Relaxed structures from a DFT study of an O vacancy in amorphous In-Ga-Zn oxide (In:Ga:Zn = 5:1:6)

They can include metastable forms and reference structures, such as a clean host or a free molecule. Learned potentials proposed many of the starting structures, and made any amorphous part.

A periodic cell (Ga6In30O89Zn36, charge +2), relaxed in r2SCAN:
161
Lattice="12.7451 0 0 0 12.7451 0 0 0 12.7451" pbc="T T T"
O 6.877 4.514 0.162
Ga 2.969 5.177 0.159
O 1.209 11.449 0.248
O 8.895 12.512 0.249
O 10.456 6.227 0.262
O 3.748 3.513 0.457
O 4.157 6.544 0.505
O 9.341 8.99 0.676
Zn 8.717 4.014 0.785
O 1.258 1.638 0.922
Zn 11.324 9.277 0.865
O 1.357 5.663 0.973
Zn 3.021 11.543 1.079
Zn 12.499 2.907 1.161
Zn 12.58 12.61 1.242
O 11.005 11.176 1.266
O 5.241 11.403 1.292
In 5.828 3.148 1.415
Zn 8.945 10.882 1.396
O 2.71 9.479 1.466
In 9.093 7.064 1.672
In 9.356 1.217 1.807
O 7.004 7.256 1.776
Zn 3.394 7.618 1.891
In 5.912 9.359 1.862
O 11.426 1.364 2.084
In 2.688 2.369 2.189
O 7.789 2.567 2.181
O 9.111 5.014 2.369
O 4.672 1.99 2.692
O 12.147 9.035 2.705
O 7.661 10.041 2.733
O 12.282 3.935 2.873
O 3.071 12.342 2.886
In 5.077 12.736 2.91
O 2.932 4.318 2.987
O 0.466 11.568 3.044
In 1.384 9.525 3.116
In 1.158 5.429 3.171
O 4.847 8.19 3.234
O 9.167 12.307 3.219
O 5.9 4.681 3.299
O 2.104 7.371 3.332
In 11.143 11.27 3.437
Zn 10.65 5.104 3.626
Zn 6.197 6.691 3.576
O 9.745 7.5 3.563
In 7.891 3.88 3.813
O 1.411 1.766 3.905
Ga 1.635 12.642 3.972
In 11.857 2.143 4.072
O 12.136 6.317 4.067
Ga 11.389 8.115 4.109
Zn 7.583 11.439 4.08
Zn 8.479 8.842 4.243
Ga 4.269 4.443 4.272
O 6.482 0.22 4.355
O 9.686 2.392 4.353
O 10.311 9.812 4.706
O 11.317 0.116 4.848
Zn 9.382 0.585 4.953
In 3.484 7.987 4.961
O 2.239 9.725 4.972
O 9.305 4.894 5.139
O 7.329 7.366 5.069
O 4.313 6.016 5.294
O 1.639 4.885 5.437
O 3.949 3.008 5.455
O 7.603 10.172 5.614
O 7.053 3.071 5.667
O 1.317 12.375 5.735
In 5.526 1.496 5.766
In 1.794 2.801 5.805
O 12.212 8.289 5.841
O 4.232 12.547 5.949
O 12.477 2.604 6.047
In 0.196 6.297 6.047
Zn 9.112 3.197 6.109
Zn 8.608 6.324 6.212
Zn 12.263 12.433 6.428
Zn 6.647 8.481 6.473
O 4.728 8.926 6.484
O 1.969 7.411 6.585
O 8.656 0.248 6.713
Zn 4.756 10.831 6.681
In 10.603 9.418 6.765
In 1.239 9.439 6.852
Ga 2.676 12.504 6.927
Ga 7.965 11.29 7.029
In 3.081 5.655 7.061
Zn 6.23 4.031 7.184
O 9.691 7.583 7.267
O 12.275 10.61 7.308
O 11.889 5.341 7.514
O 2.265 1.46 7.586
Zn 11.743 3.403 7.62
O 2.779 10.815 7.694
O 5.448 2.017 7.779
O 9.801 2.819 7.826
O 7.665 5.224 7.766
O 6.315 11.414 7.797
O 4.643 4.654 8.047
O 9.416 10.683 8.002
O 11.911 0.385 8.202
In 9.882 0.758 8.34
O 1.988 4.207 8.303
O 6.634 8.288 8.451
Zn 4.652 8.46 8.45
In 3.594 2.814 8.604
In 10.857 6.559 8.736
O 3.469 7.014 8.885
Zn 0.785 1.286 8.984
Zn 8.672 3.908 9.004
O 0.828 8.982 9.132
Zn 12.363 11.406 9.157
In 7.408 6.611 9.393
Zn 6.08 1.465 9.463
O 12.201 2.844 9.467
Zn 2.442 10.454 9.649
In 6.372 10.783 9.746
Zn 4.219 5.443 9.838
O 9.381 5.528 9.836
O 4.498 9.917 9.85
Zn 9.612 9.875 9.764
O 1.338 12.105 9.844
O 7.584 2.711 10.08
In 1.787 7.323 10.051
O 10.497 8.109 10.085
In 0.973 4.111 10.242
O 9.754 0.783 10.385
O 4.768 2.802 10.358
O 0.035 6.142 10.354
O 1.996 2.171 10.479
O 5.905 5.696 10.632
Zn 12.171 9.01 10.6
O 11.215 10.747 10.581
O 6.369 12.701 10.636
O 8.07 10.355 10.75
O 2.614 5.344 11.05
Zn 6.325 3.79 11.128
In 11.12 2.346 11.245
O 2.488 8.931 11.256
Zn 9.707 6.771 11.372
O 7.849 7.254 11.44
In 8.028 1.179 11.606
Zn 4.305 9.054 11.617
In 1.427 0.394 11.72
Zn 3.642 2.177 11.771
Zn 10.577 12.074 11.865
O 12.053 0.64 12.021
Zn 7.894 9.069 12.092
O 12.375 3.864 12.152
O 3.498 0.279 12.371
O 12.574 8.349 12.428
Zn 5.402 12.699 12.409
In 12.447 6.053 12.511
O 9.499 2.535 12.616
O 5.878 8.856 12.564
O 6.265 1.673 12.7
In 6.198 6.537 12.655
Zn 1.37 9.53 12.733

A periodic cell (Ga6In30O89Zn36, charge +2), relaxed in HSE06:
161
Lattice="12.7451 0 0 0 12.7451 0 0 0 12.7451" pbc="T T T"
O 6.851 4.505 0.184
Ga 2.969 5.184 0.171
O 10.473 6.262 0.246
O 8.91 12.517 0.23
O 1.197 11.452 0.259
O 3.741 3.519 0.47
O 4.162 6.54 0.523
O 9.333 8.982 0.657
Zn 8.691 3.994 0.789
O 1.261 1.641 0.936
Zn 11.321 9.261 0.889
O 1.354 5.666 0.985
Zn 3.005 11.549 1.092
Zn 12.501 2.902 1.176
Zn 12.549 12.59 1.243
O 10.991 11.157 1.331
O 5.242 11.409 1.304
In 5.824 3.131 1.424
Zn 8.959 10.871 1.376
O 2.691 9.478 1.479
In 9.099 7.058 1.655
In 9.36 1.202 1.795
O 7.019 7.25 1.762
Zn 3.394 7.628 1.9
In 5.919 9.366 1.861
O 11.414 1.36 2.1
In 2.678 2.39 2.189
O 7.796 2.556 2.183
O 9.111 5.012 2.353
O 4.649 1.963 2.651
O 12.198 8.965 2.679
O 7.66 10.058 2.713
O 12.293 3.929 2.889
O 3.066 12.29 2.921
In 5.047 12.724 2.919
O 2.914 4.312 3.014
In 1.387 9.52 3.13
O 0.452 11.548 3.074
In 1.156 5.437 3.175
O 4.855 8.202 3.224
O 9.161 12.341 3.242
O 5.897 4.671 3.312
O 2.119 7.357 3.351
O 9.762 7.512 3.528
In 11.13 11.304 3.462
Zn 10.643 5.1 3.621
Zn 6.204 6.694 3.553
In 7.891 3.873 3.802
O 1.414 1.76 3.9
Ga 1.622 12.639 3.97
In 11.857 2.15 4.079
O 12.14 6.295 4.084
Ga 11.407 8.103 4.086
Zn 7.577 11.453 4.067
Zn 8.49 8.85 4.22
Ga 4.263 4.452 4.282
O 6.441 0.211 4.356
O 9.703 2.413 4.373
O 10.337 9.809 4.677
O 11.328 0.134 4.861
Zn 9.396 0.61 4.968
O 7.327 7.385 5.042
In 3.492 7.984 4.963
O 2.24 9.704 4.976
O 9.273 4.903 5.117
O 4.297 6.018 5.304
O 3.948 2.997 5.442
O 1.646 4.88 5.479
O 7.623 10.19 5.598
O 7.049 3.061 5.65
O 1.338 12.4 5.739
In 5.524 1.499 5.768
In 1.799 2.795 5.78
O 12.228 8.288 5.816
O 12.495 2.62 6.043
In 0.207 6.308 6.048
O 4.248 12.56 5.998
Zn 9.099 3.224 6.109
Zn 8.576 6.331 6.188
Zn 12.287 12.432 6.431
Zn 6.648 8.496 6.453
O 4.73 8.934 6.478
O 1.971 7.413 6.595
O 8.702 0.237 6.741
In 10.631 9.413 6.724
Zn 4.765 10.837 6.705
In 1.255 9.437 6.853
Ga 2.683 12.517 6.94
Ga 7.999 11.28 7.027
In 3.067 5.661 7.072
Zn 6.223 4.034 7.167
O 9.707 7.584 7.196
O 12.295 10.6 7.286
O 11.916 5.375 7.533
O 2.273 1.477 7.594
Zn 11.771 3.432 7.625
O 2.774 10.826 7.7
O 5.454 2.027 7.774
O 9.815 2.849 7.818
O 7.66 5.208 7.763
O 6.355 11.388 7.803
O 4.636 4.663 8.03
O 9.434 10.618 7.964
O 11.921 0.386 8.203
In 9.918 0.812 8.335
O 2.011 4.223 8.36
O 6.633 8.21 8.418
Zn 4.671 8.444 8.445
In 3.606 2.83 8.576
In 10.788 6.564 8.677
O 3.46 7.018 8.897
Zn 0.794 1.294 9.005
Zn 8.661 3.9 9.005
O 0.84 8.988 9.138
Zn 12.374 11.396 9.141
In 7.371 6.569 9.402
Zn 6.073 1.487 9.472
O 12.197 2.861 9.484
Zn 2.431 10.449 9.649
Zn 9.601 9.856 9.737
Zn 4.198 5.435 9.837
O 9.363 5.535 9.814
O 4.528 9.916 9.841
In 6.369 10.823 9.756
O 1.332 12.108 9.862
O 10.497 8.088 10.046
O 7.572 2.72 10.095
In 1.79 7.333 10.061
O 4.73 2.789 10.348
In 0.975 4.118 10.268
O 9.756 0.818 10.369
O 0.079 6.146 10.401
O 1.944 2.165 10.529
O 5.884 5.675 10.646
Zn 12.154 8.994 10.591
O 11.202 10.739 10.55
O 6.375 12.716 10.646
O 8.052 10.317 10.722
O 2.621 5.334 11.074
Zn 6.288 3.767 11.154
In 11.139 2.356 11.264
O 2.499 8.938 11.253
Zn 9.705 6.768 11.351
O 7.834 7.218 11.437
In 8.037 1.195 11.604
Zn 4.321 9.057 11.598
In 1.415 0.384 11.738
Zn 3.59 2.194 11.771
Zn 10.56 12.1 11.786
O 12.043 0.638 12.029
Zn 7.879 9.039 12.074
O 12.366 3.871 12.169
O 3.487 0.28 12.374
O 12.572 8.366 12.418
Zn 5.391 12.731 12.421
In 12.457 6.065 12.521
O 9.505 2.531 12.613
O 5.875 8.848 12.581
O 6.28 1.697 12.685
In 6.192 6.524 12.666
Zn 1.375 9.525 12.734

A periodic cell (Ga6In30O89Zn36, charge +2), relaxed in r2SCAN:
161
Lattice="12.7451 0 0 0 12.7451 0 0 0 12.7451" pbc="T T T"
Zn 1.395 9.568 0.002
O 6.891 4.506 0.094
Ga 2.982 5.193 0.17
O 10.473 6.261 0.27
O 1.234 11.485 0.263
O 8.956 12.533 0.274
O 6.272 1.333 0.385
O 3.798 3.539 0.438
O 4.174 6.557 0.518
O 9.37 9.031 0.694
Zn 8.746 4.053 0.795
O 1.294 1.702 0.906
Zn 11.353 9.309 0.876
O 1.369 5.684 0.973
Zn 3.024 11.58 1.134
Zn 12.531 2.941 1.161
O 5.181 11.351 1.182
O 11.055 11.2 1.302
Zn 12.599 12.639 1.251
In 5.843 3.236 1.394
Zn 8.985 10.918 1.438
O 2.718 9.503 1.492
In 9.117 7.11 1.685
In 9.376 1.256 1.85
O 7.026 7.281 1.767
Zn 3.408 7.633 1.901
In 5.904 9.391 1.858
O 11.457 1.391 2.081
In 2.731 2.339 2.229
O 7.823 2.65 2.178
O 9.13 5.065 2.37
In 5.332 0.264 2.46
O 12.151 9.078 2.739
O 7.65 10.083 2.73
O 4.746 2.209 2.812
O 3.191 12.675 2.773
O 12.287 3.962 2.877
O 2.939 4.344 2.963
In 1.397 9.521 3.142
O 0.575 11.593 3.055
In 1.169 5.442 3.178
O 4.862 8.213 3.238
O 9.188 12.315 3.225
O 5.925 4.77 3.296
O 2.117 7.386 3.342
In 11.216 11.278 3.452
Zn 10.673 5.105 3.627
Zn 6.227 6.746 3.585
O 9.739 7.549 3.583
In 7.892 3.943 3.814
O 1.416 1.807 3.925
Ga 1.764 12.687 3.949
In 11.895 2.156 4.072
O 12.139 6.345 4.069
Ga 11.388 8.137 4.13
Zn 7.531 11.496 4.067
O 6.426 0.27 4.2
Ga 4.283 4.465 4.241
O 9.717 2.392 4.338
Zn 8.489 8.908 4.252
O 10.332 9.848 4.73
O 11.367 0.126 4.839
Zn 9.434 0.577 4.951
In 3.51 8.003 4.971
O 2.276 9.744 4.984
O 9.326 4.903 5.147
O 7.353 7.405 5.09
O 4.317 6.032 5.296
O 1.636 4.904 5.433
O 3.945 3.066 5.472
In 5.496 1.525 5.65
O 7.057 3.092 5.633
O 7.598 10.226 5.602
O 1.389 12.415 5.712
In 1.799 2.826 5.828
O 12.226 8.306 5.857
O 4.271 12.577 6.013
O 12.482 2.612 6.064
Zn 9.11 3.179 6.088
In 0.207 6.316 6.051
Zn 8.634 6.343 6.212
Zn 12.334 12.471 6.416
Zn 6.67 8.52 6.486
O 4.752 8.957 6.496
O 1.985 7.426 6.588
O 8.703 0.271 6.711
Zn 4.804 10.861 6.664
In 10.631 9.441 6.781
In 1.267 9.456 6.863
Ga 8.001 11.322 7.022
Ga 2.707 12.522 6.956
In 3.098 5.666 7.053
Zn 6.235 4.028 7.174
O 9.702 7.604 7.285
O 12.308 10.643 7.296
O 11.904 5.361 7.524
O 2.284 1.483 7.606
Zn 11.732 3.425 7.62
O 5.482 2.056 7.722
O 2.786 10.827 7.715
O 9.788 2.839 7.825
O 7.662 5.237 7.779
O 6.358 11.45 7.804
O 9.43 10.693 8.014
O 4.661 4.681 8.072
O 11.932 0.408 8.192
O 2.01 4.224 8.298
In 9.907 0.782 8.36
O 6.655 8.361 8.476
Zn 4.657 8.514 8.46
In 3.63 2.831 8.609
In 10.88 6.582 8.749
O 3.473 7.067 8.882
Zn 0.792 1.32 8.985
Zn 8.678 3.924 9.014
O 0.825 9.007 9.141
Zn 12.386 11.425 9.147
Zn 6.143 1.48 9.386
In 7.436 6.661 9.379
O 12.192 2.869 9.471
Zn 2.457 10.492 9.666
In 6.433 10.772 9.727
Zn 4.208 5.505 9.832
O 9.392 5.549 9.838
Zn 9.634 9.898 9.781
O 1.347 12.14 9.847
O 4.532 9.975 9.867
O 7.6 2.712 10.134
In 1.796 7.363 10.062
O 10.512 8.131 10.099
In 0.972 4.144 10.229
O 9.736 0.806 10.404
O 4.824 2.762 10.373
O 0.046 6.172 10.355
O 2.003 2.22 10.468
O 5.904 5.77 10.612
Zn 12.183 9.04 10.619
O 11.238 10.779 10.58
O 6.414 12.743 10.61
O 8.104 10.391 10.785
Zn 6.328 3.89 11.019
O 2.623 5.373 11.055
In 11.105 2.375 11.254
O 2.508 8.984 11.255
Zn 9.72 6.785 11.378
O 7.87 7.281 11.437
Zn 4.327 9.101 11.623
In 1.422 0.426 11.721
In 7.994 1.17 11.69
Zn 3.605 2.224 11.758
Zn 10.583 12.116 11.846
O 12.061 0.676 12.022
O 12.366 3.894 12.149
Zn 7.918 9.091 12.118
Zn 5.322 12.611 12.235
O 3.481 0.328 12.325
O 12.601 8.38 12.442
In 12.461 6.076 12.515
O 9.479 2.552 12.624
O 5.898 8.854 12.56
In 6.213 6.569 12.654

A periodic cell (Ga6In30O89Zn36, charge +2), relaxed in HSE06:
161
Lattice="12.7451 0 0 0 12.7451 0 0 0 12.7451" pbc="T T T"
O 6.869 4.535 0.186
Ga 2.989 5.214 0.17
O 10.493 6.293 0.247
O 8.929 12.546 0.23
O 1.217 11.483 0.258
O 3.761 3.548 0.471
O 4.181 6.57 0.522
O 9.352 9.013 0.657
Zn 8.71 4.024 0.789
O 1.279 1.67 0.937
Zn 11.34 9.291 0.888
O 1.374 5.695 0.985
Zn 3.025 11.579 1.092
Zn 12.52 2.934 1.175
Zn 12.569 12.622 1.242
O 11.01 11.188 1.33
O 5.261 11.439 1.306
In 5.843 3.16 1.424
Zn 8.978 10.901 1.377
O 2.71 9.507 1.479
In 9.117 7.088 1.655
In 9.379 1.232 1.794
O 7.038 7.28 1.763
Zn 3.412 7.657 1.9
In 5.937 9.396 1.861
O 11.433 1.392 2.1
In 2.698 2.419 2.188
O 7.816 2.586 2.184
O 9.13 5.042 2.354
O 4.669 1.993 2.653
O 12.216 8.998 2.681
O 7.678 10.088 2.714
In 5.066 0.008 2.92
O 12.312 3.959 2.89
O 3.084 12.322 2.92
O 2.933 4.342 3.014
In 1.407 9.55 3.13
O 0.471 11.579 3.072
In 1.176 5.467 3.174
O 4.873 8.231 3.225
O 9.18 12.37 3.241
O 5.917 4.701 3.314
O 2.137 7.387 3.351
O 9.782 7.542 3.527
In 11.15 11.334 3.46
Zn 10.663 5.132 3.621
Zn 6.222 6.724 3.553
In 7.911 3.902 3.802
O 1.433 1.791 3.901
Ga 1.641 12.67 3.97
In 11.876 2.18 4.079
O 12.159 6.326 4.084
Ga 11.427 8.133 4.086
Zn 7.595 11.483 4.067
Zn 8.51 8.88 4.22
Ga 4.282 4.481 4.283
O 6.46 0.241 4.356
O 9.722 2.443 4.375
O 10.357 9.839 4.678
O 11.347 0.163 4.861
Zn 9.414 0.639 4.968
O 7.347 7.414 5.042
In 3.51 8.013 4.963
O 2.259 9.733 4.977
O 9.293 4.934 5.118
O 4.317 6.048 5.305
O 3.967 3.027 5.443
O 1.665 4.91 5.479
O 7.642 10.219 5.598
O 7.068 3.092 5.651
O 1.357 12.43 5.738
In 5.542 1.528 5.769
In 1.818 2.825 5.782
O 12.247 8.317 5.816
O 12.513 2.65 6.043
In 0.226 6.337 6.048
O 4.267 12.589 5.997
Zn 9.117 3.254 6.111
Zn 8.594 6.361 6.189
Zn 12.306 12.461 6.431
Zn 6.667 8.527 6.454
O 4.748 8.963 6.478
O 1.99 7.442 6.595
O 8.721 0.266 6.742
In 10.651 9.442 6.725
Zn 4.781 10.866 6.707
In 1.275 9.465 6.854
Ga 2.701 12.546 6.94
Ga 8.018 11.309 7.027
In 3.087 5.69 7.073
Zn 6.241 4.064 7.168
O 9.727 7.614 7.196
O 12.315 10.629 7.287
O 11.935 5.405 7.532
O 2.291 1.506 7.593
Zn 11.791 3.462 7.626
O 2.795 10.856 7.699
O 5.473 2.056 7.775
O 9.834 2.879 7.819
O 7.68 5.238 7.764
O 6.373 11.416 7.801
O 4.654 4.691 8.032
O 9.452 10.647 7.964
O 11.94 0.415 8.203
In 9.938 0.842 8.336
O 2.029 4.252 8.358
O 6.653 8.24 8.418
Zn 4.691 8.473 8.446
In 3.623 2.858 8.578
In 10.808 6.593 8.678
O 3.48 7.047 8.897
Zn 0.813 1.324 9.005
Zn 8.681 3.93 9.006
O 0.86 9.017 9.136
Zn 12.394 11.426 9.142
In 7.391 6.599 9.404
Zn 6.092 1.518 9.474
O 12.216 2.89 9.483
Zn 9.621 9.887 9.739
Zn 2.452 10.479 9.65
Zn 4.218 5.464 9.838
O 9.382 5.566 9.815
O 4.547 9.945 9.841
In 6.387 10.854 9.756
O 1.352 12.138 9.861
O 10.518 8.118 10.046
O 7.592 2.751 10.096
In 1.81 7.362 10.061
O 4.75 2.822 10.348
In 0.994 4.148 10.268
O 9.776 0.847 10.37
O 0.097 6.177 10.4
O 1.964 2.195 10.528
O 6.394 0.001 10.645
O 5.904 5.706 10.646
Zn 12.175 9.023 10.59
O 11.222 10.769 10.551
O 8.07 10.347 10.722
O 2.64 5.364 11.073
Zn 6.308 3.797 11.155
In 11.158 2.387 11.264
O 2.518 8.969 11.252
Zn 9.725 6.799 11.351
O 7.854 7.248 11.439
In 8.056 1.225 11.604
Zn 4.34 9.086 11.599
In 1.435 0.414 11.737
Zn 3.61 2.224 11.771
Zn 10.581 12.129 11.789
O 12.063 0.668 12.028
Zn 7.897 9.069 12.075
O 12.385 3.901 12.169
Zn 5.411 0.017 12.422
O 3.507 0.311 12.374
O 12.592 8.397 12.418
In 12.477 6.095 12.52
O 9.524 2.561 12.614
O 5.893 8.878 12.582
O 6.301 1.726 12.686
In 6.21 6.554 12.667
Zn 1.394 9.557 12.733

A periodic cell (Ga6In30O89Zn36, charge +2), relaxed in r2SCAN:
161
Lattice="12.7451 0 0 0 12.7451 0 0 0 12.7451" pbc="T T T"
O 6.859 4.513 0.12
Ga 2.968 5.201 0.159
O 10.459 6.281 0.265
O 1.171 11.463 0.275
O 9.005 12.546 0.295
O 3.851 3.589 0.43
O 6.182 1.277 0.464
O 4.146 6.59 0.474
O 1.448 1.848 0.741
O 9.337 8.983 0.713
Zn 8.686 4.044 0.81
Zn 11.322 9.24 0.879
O 1.358 5.69 0.97
Zn 12.592 2.889 1.1
Zn 2.992 11.548 1.128
O 5.135 11.323 1.191
Zn 12.481 12.48 1.184
Zn 8.979 10.923 1.414
O 11.008 11.103 1.398
In 5.799 3.274 1.456
O 2.668 9.487 1.483
In 9.116 7.068 1.724
O 7.03 7.273 1.746
In 5.884 9.388 1.848
In 9.447 1.324 1.922
Zn 3.38 7.629 1.889
O 11.584 1.293 2.035
O 7.758 2.643 2.131
In 2.715 2.334 2.273
In 5.326 0.283 2.422
O 9.137 5.037 2.394
O 12.209 8.84 2.618
O 7.621 10.158 2.684
O 3.155 12.669 2.746
O 12.346 3.903 2.82
O 4.711 2.209 2.862
O 2.946 4.341 2.978
O 0.524 11.519 3.114
In 1.17 5.432 3.174
O 4.845 8.185 3.207
In 1.363 9.474 3.154
O 5.937 4.732 3.328
O 9.173 12.384 3.276
O 2.122 7.355 3.358
Zn 6.207 6.702 3.518
In 11.15 11.393 3.507
Zn 10.724 4.9 3.558
O 9.691 7.527 3.685
O 1.42 1.767 3.943
In 7.939 3.794 3.854
Ga 1.752 12.633 3.944
In 11.947 2.122 4.037
O 9.76 2.404 3.954
O 12.082 6.255 4.07
Ga 11.414 8.093 4.073
Zn 7.529 11.577 4.057
O 6.389 0.314 4.188
Zn 8.46 9.047 4.158
Ga 4.287 4.443 4.268
O 10.355 9.843 4.648
O 11.305 0.204 4.907
O 7.325 7.488 4.946
Zn 9.383 0.812 4.988
In 3.522 7.971 4.969
O 2.302 9.72 4.968
O 9.335 4.853 5.146
O 4.307 6.001 5.337
O 1.613 4.889 5.42
O 3.925 3.055 5.508
Zn 8.999 6.675 5.552
O 7.584 10.262 5.559
In 5.444 1.496 5.668
O 7.002 3.082 5.678
O 1.38 12.372 5.71
O 12.26 8.315 5.774
In 1.778 2.822 5.874
In 0.188 6.303 6.034
O 4.258 12.531 6.02
O 12.458 2.603 6.051
Zn 12.339 12.507 6.426
Zn 6.685 8.441 6.455
O 4.769 8.923 6.488
Zn 8.695 3.777 6.602
O 1.964 7.405 6.588
O 8.663 0.3 6.695
In 10.664 9.478 6.705
Zn 4.81 10.821 6.669
In 1.28 9.445 6.837
Ga 7.993 11.331 6.989
Ga 2.693 12.488 6.962
In 3.045 5.634 7.066
O 9.74 7.615 7.087
Zn 6.053 3.884 7.286
O 12.325 10.646 7.255
O 11.852 5.347 7.484
O 2.235 1.435 7.61
Zn 11.674 3.406 7.595
O 2.789 10.795 7.721
O 5.381 1.983 7.779
O 6.367 11.4 7.815
O 9.749 2.863 7.916
O 7.585 4.848 7.987
O 9.435 10.687 7.952
O 11.885 0.385 8.206
O 4.529 4.62 8.152
In 9.867 0.797 8.342
O 1.902 4.171 8.252
O 6.661 8.172 8.401
Zn 4.684 8.454 8.447
In 10.781 6.574 8.649
In 3.506 2.774 8.715
O 3.435 7.059 8.884
Zn 0.73 1.305 8.986
O 0.787 9.004 9.115
Zn 12.374 11.387 9.121
Zn 8.698 3.781 9.331
In 7.4 6.504 9.359
Zn 6.068 1.455 9.457
O 12.142 2.851 9.463
Zn 9.593 9.879 9.711
Zn 2.441 10.461 9.662
O 9.395 5.526 9.844
O 4.557 9.909 9.847
In 6.416 10.787 9.758
O 1.322 12.108 9.836
Zn 4.149 5.514 9.867
In 1.751 7.368 10.049
O 10.458 8.111 10.008
In 0.904 4.146 10.21
O 7.504 2.646 10.313
O 0.015 6.173 10.346
O 9.677 0.821 10.398
O 1.967 2.212 10.432
O 4.742 2.679 10.447
O 11.192 10.758 10.536
O 5.852 5.725 10.632
Zn 12.128 9.009 10.571
O 6.394 12.714 10.661
O 8.104 10.365 10.776
Zn 6.177 3.844 11.109
O 2.567 5.355 11.051
O 2.486 8.999 11.233
In 11.076 2.367 11.259
Zn 9.711 6.795 11.362
O 7.845 7.246 11.392
Zn 4.309 9.064 11.614
In 1.386 0.386 11.706
Zn 10.508 12.139 11.714
In 7.947 1.148 11.801
Zn 3.49 2.197 11.862
O 12.034 0.649 11.993
O 12.337 3.895 12.124
Zn 7.916 9.048 12.101
Zn 5.271 12.563 12.247
O 3.432 0.243 12.285
O 12.567 8.369 12.381
In 12.447 6.073 12.508
O 5.893 8.85 12.548
In 6.2 6.571 12.639
O 9.488 2.548 12.672
Zn 1.357 9.537 12.739

A periodic cell (Ga6In30O89Zn36, charge +2), relaxed in HSE06:
161
Lattice="12.7451 0 0 0 12.7451 0 0 0 12.7451" pbc="T T T"
O 6.838 4.504 0.144
Ga 2.976 5.2 0.174
O 10.481 6.319 0.243
O 1.168 11.472 0.275
O 9.023 12.553 0.282
O 6.212 1.291 0.464
O 3.855 3.59 0.452
O 4.152 6.583 0.496
O 1.464 1.861 0.747
O 9.33 8.982 0.701
Zn 8.668 4.03 0.817
Zn 11.318 9.228 0.892
O 1.362 5.687 0.986
Zn 12.604 2.891 1.111
Zn 2.978 11.552 1.138
O 5.132 11.329 1.211
Zn 12.459 12.473 1.17
Zn 8.989 10.921 1.391
O 11.006 11.091 1.433
In 5.802 3.245 1.464
O 2.647 9.489 1.498
In 9.123 7.063 1.7
O 7.046 7.264 1.735
In 9.457 1.324 1.926
Zn 3.374 7.639 1.895
In 5.888 9.396 1.851
O 11.582 1.291 2.043
O 7.769 2.64 2.145
In 2.708 2.346 2.281
O 9.145 5.043 2.38
In 5.285 0.26 2.455
O 12.242 8.789 2.6
O 7.616 10.181 2.664
O 4.695 2.188 2.835
O 12.361 3.898 2.835
O 3.143 12.651 2.765
O 2.93 4.331 3.011
O 0.515 11.498 3.139
In 1.17 5.436 3.184
O 4.847 8.195 3.196
In 1.36 9.464 3.165
O 5.933 4.722 3.346
O 9.177 12.412 3.291
O 2.129 7.343 3.374
Zn 10.724 4.883 3.548
Zn 6.208 6.701 3.49
In 11.146 11.418 3.514
O 9.7 7.542 3.648
O 1.416 1.762 3.941
In 7.937 3.787 3.854
Ga 1.734 12.63 3.944
In 11.953 2.126 4.041
O 9.78 2.416 3.954
Zn 7.532 11.596 4.046
O 12.082 6.239 4.084
Ga 11.424 8.082 4.054
Zn 8.463 9.068 4.135
O 6.355 0.306 4.198
Ga 4.282 4.451 4.283
O 10.376 9.846 4.617
O 11.325 0.215 4.91
O 7.321 7.514 4.905
Zn 9.407 0.827 4.998
In 3.525 7.965 4.972
O 2.296 9.695 4.972
O 9.308 4.848 5.134
O 4.284 6.001 5.353
O 3.923 3.041 5.497
O 1.61 4.886 5.456
Zn 8.988 6.682 5.468
O 7.605 10.287 5.544
In 5.44 1.494 5.686
O 6.996 3.066 5.671
O 1.401 12.388 5.713
O 12.264 8.312 5.753
In 1.783 2.816 5.855
O 12.472 2.623 6.048
In 0.191 6.313 6.035
O 4.276 12.536 6.056
Zn 6.685 8.422 6.441
Zn 12.358 12.499 6.425
O 4.774 8.924 6.481
Zn 8.667 3.789 6.602
O 1.956 7.406 6.601
O 8.713 0.293 6.719
In 10.683 9.483 6.66
Zn 4.83 10.822 6.684
In 1.294 9.442 6.84
O 9.724 7.635 6.999
Ga 8.026 11.327 6.985
Ga 2.703 12.496 6.969
In 3.022 5.636 7.081
O 12.342 10.632 7.237
Zn 6.028 3.876 7.282
O 11.857 5.393 7.501
O 2.24 1.447 7.608
Zn 11.7 3.444 7.603
O 2.787 10.802 7.721
O 5.367 1.984 7.79
O 6.406 11.383 7.816
O 9.761 2.894 7.906
O 9.45 10.63 7.916
O 7.555 4.825 7.997
O 4.504 4.618 8.143
O 11.893 0.385 8.2
In 9.902 0.851 8.34
O 1.9 4.187 8.299
O 6.654 8.09 8.371
Zn 4.698 8.438 8.442
In 10.66 6.588 8.553
In 3.49 2.782 8.72
O 3.428 7.059 8.899
Zn 0.732 1.315 8.994
O 0.81 9.016 9.125
Zn 12.38 11.382 9.108
Zn 8.678 3.769 9.322
In 7.356 6.467 9.382
Zn 6.056 1.48 9.48
O 12.139 2.866 9.48
Zn 9.587 9.869 9.688
Zn 2.423 10.453 9.655
O 9.363 5.536 9.809
O 4.588 9.905 9.837
In 6.413 10.83 9.762
O 1.317 12.113 9.842
Zn 4.131 5.5 9.867
O 10.461 8.089 9.956
In 1.761 7.378 10.062
In 0.905 4.154 10.239
O 7.496 2.653 10.339
O 9.687 0.859 10.385
O 1.945 2.207 10.448
O 4.712 2.686 10.447
O 0.079 6.181 10.414
O 11.182 10.749 10.509
Zn 12.113 8.987 10.554
O 5.829 5.713 10.654
O 8.084 10.324 10.745
O 6.397 12.726 10.674
Zn 6.152 3.833 11.139
O 2.586 5.324 11.078
O 2.502 9.001 11.235
In 11.096 2.371 11.28
Zn 9.719 6.788 11.329
O 7.838 7.208 11.403
Zn 4.331 9.068 11.594
In 1.391 0.378 11.706
Zn 10.509 12.155 11.665
In 7.958 1.16 11.81
Zn 3.457 2.215 11.874
O 12.042 0.646 11.988
O 12.332 3.899 12.139
Zn 7.902 9.019 12.085
O 3.427 0.248 12.288
Zn 5.271 12.6 12.271
O 12.566 8.391 12.372
In 12.466 6.087 12.525
O 5.89 8.842 12.57
O 9.498 2.545 12.678
In 6.194 6.558 12.656
Zn 1.363 9.54 12.735
